Relaxed crystal structures

RhSbS (P213), relaxed in r2SCAN:
{"group": "P2_13", "cell": {"a": 6.07}, "sites": [["Rh", "4a", 0.261, 0.261, 0.261], ["Sb", "4a", 0.6296, 0.6296, 0.6296], ["S", "4a", 0.8674, 0.8674, 0.8674]]}

NaSbS2 (C2/c), relaxed in r2SCAN:
{"group": "C2/c", "cell": {"a": 8.282, "b": 8.323, "c": 6.864, "beta": 124.59}, "sites": [["Na", "4e", 0, 0.6343, 0.25], ["Sb", "4e", 0, 0.1016, 0.25], ["S", "8f", 0.2214, 0.9113, 0.2406]]}

LiSbS2 (C2/c), relaxed in r2SCAN:
{"group": "C2/c", "cell": {"a": 7.961, "b": 7.979, "c": 6.754, "beta": 126.41}, "sites": [["Li", "4e", 0, 0.6237, 0.25], ["Sb", "4e", 0, 0.1059, 0.25], ["S", "8f", 0.2367, 0.9031, 0.2578]]}

NaSbS2 (R-3m), relaxed in r2SCAN:
{"group": "R-3m", "cell": {"a": 3.963, "c": 20.135}, "sites": [["Na", "3a", 0, 0, 0], ["Sb", "3b", 0, 0, 0.5], ["S", "6c", 0, 0, 0.2445]]}

Sb2Se2S (R-3m), relaxed in r2SCAN:
{"group": "R-3m", "cell": {"a": 4.001, "c": 29.455}, "sites": [["S", "3a", 0, 0, 0], ["Sb", "6c", 0, 0, 0.3934], ["Se", "6c", 0, 0, 0.2203]]}

CaSb2S4 (R-3m), relaxed in r2SCAN:
{"group": "R-3m", "cell": {"a": 3.951, "c": 38.812}, "sites": [["Ca", "3a", 0, 0, 0], ["Sb", "6c", 0, 0, 0.4237], ["S", "6c", 0, 0, 0.2907], ["S", "6c", 0, 0, 0.126]]}

Sb2S3 (R-3m), relaxed in r2SCAN:
{"group": "R-3m", "cell": {"a": 3.907, "c": 28.811}, "sites": [["S", "3a", 0, 0, 0], ["Sb", "6c", 0, 0, 0.3964], ["S", "6c", 0, 0, 0.221]]}

Sb2Se2S (P21/m), relaxed in r2SCAN:
{"group": "P2_1/m", "cell": {"a": 6.242, "b": 3.933, "c": 11.557, "beta": 97.46}, "sites": [["Sb", "2e", 0.2775, 0.75, 0.0668], ["Sb", "2e", 0.9402, 0.75, 0.6515], ["Se", "2e", 0.1074, 0.25, 0.8782], ["Se", "2e", 0.4095, 0.25, 0.23], ["S", "2e", 0.7644, 0.25, 0.5347]]}

Sb2S3 (P21/m), relaxed in r2SCAN:
{"group": "P2_1/m", "cell": {"a": 6.062, "b": 3.828, "c": 11.452, "beta": 98.02}, "sites": [["Sb", "2e", 0.2742, 0.75, 0.0641], ["Sb", "2e", 0.9433, 0.75, 0.6586], ["S", "2e", 0.1041, 0.25, 0.8886], ["S", "2e", 0.3857, 0.25, 0.222], ["S", "2e", 0.7558, 0.25, 0.5399]]}

LiSbS2 (P2/c), relaxed in r2SCAN:
{"group": "P2/c", "cell": {"a": 7.839, "b": 4.161, "c": 6.717, "beta": 126.03}, "sites": [["Li", "2f", 0.5, 0.1632, 0.25], ["Sb", "2e", 0, 0.1969, 0.25], ["S", "4g", 0.2501, 0.8045, 0.2595]]}

NaSbS2 (P2/c), relaxed in r2SCAN:
{"group": "P2/c", "cell": {"a": 8.021, "b": 4.163, "c": 6.904, "beta": 124.3}, "sites": [["Na", "2f", 0.5, 0.2769, 0.25], ["Sb", "2e", 0, 0.1891, 0.25], ["S", "4g", 0.2371, 0.8054, 0.2379]]}

BiSbS3 (P21/m), relaxed in r2SCAN:
{"group": "P2_1/m", "cell": {"a": 5.828, "b": 3.924, "c": 12.128, "beta": 103.8}, "sites": [["Bi", "2e", 0.2773, 0.75, 0.0906], ["Sb", "2e", 0.9665, 0.75, 0.6539], ["S", "2e", 0.1659, 0.25, 0.9058], ["S", "2e", 0.3796, 0.25, 0.2523], ["S", "2e", 0.7692, 0.25, 0.5365]]}

BiSbS3 (P21/m), relaxed in r2SCAN:
{"group": "P2_1/m", "cell": {"a": 5.955, "b": 3.942, "c": 11.273, "beta": 99.49}, "sites": [["Sb", "2e", 0.2869, 0.75, 0.0728], ["Bi", "2e", 0.9771, 0.75, 0.6587], ["S", "2e", 0.0985, 0.25, 0.8834], ["S", "2e", 0.4029, 0.25, 0.2244], ["S", "2e", 0.7559, 0.25, 0.5359]]}
